Relaxed surfaces of Ca2NiSi3 (Pmmn)

Miller indices refer to the conventional cell with roughly a = 4.0 Å, b = 4.2 Å, c = 13.8 Å. A slab's termination, or an adsorbate's site, needn't be the most stable one. Unless it was free, the lattice is the bulk crystal's, which may come from another functional.

A (001) slab (4 Ca, 2 Ni and 6 Si atoms), relaxed in r2SCAN:
12
Lattice="3.9454 0 0 0 4.2459 0 0 0 26.2288" pbc="T T F"
Ca 1.973 0 7.535
Si 0 2.123 8.299
Si 1.973 2.123 9.717
Ca 0 0 10.765
Ni 1.973 2.123 11.985
Si 1.973 0 13.114
Si 0 2.123 13.115
Ni 0 0 14.244
Ca 1.973 2.123 15.463
Si 0 0 16.511
Si 1.973 0 17.929
Ca 0 2.123 18.693
